Relaxed structures: Im-3m Na(110) on F-43m AlSb(110)

9 cells of Na(110) on 4 of AlSb(110), with [1-11] along [1-1-1]; the film is strained by −1.8% and −1.8% in the plane and +1.6% along its normal. The learned potential PET-MAD placed the film on the substrate, for up to three pairs of terminations. DFT then relaxed up to 6 Å on each side of the interface, with the rest of the substrate held and the rest of the film rigid, and the same atoms of each slab alone.

The interface (Al44Na36Sb44), relaxed in r2SCAN+rVV10:
124
Lattice="8.7189 6.1652 0 -8.7189 6.1652 0 0 0 48" pbc="T T F"
Sb -2.184 1.735 7.31
Sb 2.175 1.735 7.31
Sb -2.184 7.9 7.31
Sb 2.175 7.9 7.31
Al -0.007 0.486 8.12
Al -4.366 6.652 8.12
Al -0.007 6.652 8.12
Al 4.353 6.652 8.12
Al -2.177 3.056 9.638
Al 2.182 3.056 9.638
Al -2.177 9.221 9.638
Al 2.182 9.221 9.638
Sb -4.357 4.606 9.777
Sb 0.002 4.606 9.777
Sb 4.361 4.606 9.777
Sb 0.002 10.772 9.777
Al -0.001 0.02 11.936
Sb -2.178 1.57 11.891
Sb 2.181 1.571 11.891
Al -4.36 6.186 11.936
Al -0.001 6.186 11.936
Al 4.359 6.186 11.936
Sb -2.178 7.736 11.891
Sb 2.181 7.736 11.891
Al -2.18 3.083 14.093
Al 2.18 3.083 14.093
Sb -4.359 4.624 14.093
Sb 0 4.624 14.093
Sb 4.359 4.624 14.093
Al -2.18 9.248 14.093
Al 2.18 9.248 14.093
Sb 0 10.789 14.093
Al 0 0 16.273
Sb -2.18 1.541 16.273
Sb 2.18 1.541 16.273
Al -4.359 6.165 16.273
Al 0 6.165 16.273
Al 4.359 6.165 16.273
Sb -2.18 7.706 16.273
Sb 2.18 7.707 16.273
Al -2.18 3.083 18.453
Al 2.18 3.083 18.453
Sb -4.359 4.624 18.453
Sb 0 4.624 18.453
Sb 4.359 4.624 18.453
Al -2.18 9.248 18.453
Al 2.18 9.248 18.453
Sb 0 10.789 18.453
Al 0 0 20.632
Sb -2.18 1.541 20.632
Sb 2.18 1.541 20.632
Al -4.359 6.165 20.632
Al 0 6.165 20.632
Al 4.359 6.165 20.632
Sb -2.18 7.706 20.632
Sb 2.18 7.707 20.632
Al -2.18 3.083 22.812
Al 2.18 3.083 22.812
Sb -4.359 4.624 22.812
Sb 0 4.624 22.812
Sb 4.359 4.624 22.812
Al -2.18 9.248 22.812
Al 2.18 9.248 22.812
Sb 0 10.789 22.812
Sb -6.537 7.663 24.947
Sb -2.171 1.568 25.015
Al -4.347 6.137 25.011
Al 0.023 6.151 24.997
Al 4.362 6.206 24.96
Al 8.698 6.155 25
Sb -2.166 7.675 24.954
Sb 2.173 7.734 25.01
Al 2.116 2.997 27.115
Sb 4.375 4.552 27.088
Al -2.092 9.173 27.127
Al -2.174 3.093 27.222
Sb -4.348 4.659 27.225
Sb 0.009 4.659 27.206
Al 2.164 9.311 27.175
Sb -0.014 10.87 27.239
Al 4.402 6.918 28.401
Sb 2.235 1.613 29.399
Sb -2.196 7.776 29.4
Sb 2.128 7.813 29.397
Sb -2.109 1.673 29.523
Al -0.069 6.092 29.536
Al -8.641 6.136 29.6
Al -4.338 6.054 29.556
Na 2.592 4.65 29.733
Na 6.142 4.674 29.82
Na -4.403 3.154 31.107
Na 0.049 9.393 31.133
Na 0.056 3.191 31.277
Na -4.31 8.537 31.761
Na -2.137 5.795 31.929
Na -6.475 5.873 31.899
Na 1.666 6.463 32.231
Na 7.092 6.291 32.718
Na 4.048 4.383 34.594
Na -1.31 8.76 34.565
Na 1.109 2.063 34.721
Na -2.663 3.154 34.671
Na -0.039 5.452 34.948
Na -4.108 6.534 34.861
Na 1.552 10.743 34.883
Na 2.983 7.734 34.955
Na -1.011 2.703 37.753
Na -4.886 4.073 37.753
Na 1.895 4.758 37.753
Na -1.98 6.128 37.753
Na 4.801 6.813 37.753
Na -5.855 7.498 37.753
Na 0.926 8.183 37.753
Na -2.949 9.553 37.753
Na -0.043 11.608 37.753
Na 0.926 2.022 40.754
Na -2.949 3.392 40.754
Na 3.833 4.077 40.754
Na -0.042 5.447 40.754
Na 6.739 6.132 40.754
Na -3.918 6.817 40.754
Na 2.864 7.502 40.754
Na -1.011 8.872 40.754
Na 1.895 10.927 40.754

The strained slab of Im-3m Na(110) alone (Na36), relaxed in r2SCAN+rVV10:
36
Lattice="8.7189 6.1652 0 -8.7189 6.1652 0 0 0 22.4" pbc="T T F"
Na -0.969 2.697 6.697
Na -4.844 4.067 6.697
Na 1.937 4.753 6.697
Na -1.938 6.122 6.697
Na 4.844 6.807 6.697
Na -5.813 7.492 6.697
Na 0.968 8.178 6.697
Na -2.907 9.548 6.697
Na 0 11.603 6.697
Na 0.968 2.012 9.701
Na -2.907 3.382 9.701
Na 3.875 4.067 9.701
Na 0 5.437 9.701
Na 6.781 6.122 9.701
Na -3.875 6.807 9.701
Na 2.906 7.492 9.701
Na -0.969 8.863 9.701
Na 1.937 10.918 9.701
Na -0.968 2.692 12.701
Na -4.843 4.062 12.701
Na 1.938 4.747 12.701
Na -1.937 6.117 12.701
Na 4.845 6.802 12.701
Na -5.812 7.487 12.701
Na 0.97 8.172 12.701
Na -2.905 9.542 12.701
Na 0.001 11.597 12.701
Na 0.97 2.011 15.703
Na -2.905 3.381 15.703
Na 3.876 4.066 15.703
Na 0.001 5.436 15.703
Na 6.782 6.121 15.703
Na -3.874 6.806 15.703
Na 2.907 7.491 15.703
Na -0.968 8.861 15.703
Na 1.938 10.916 15.703
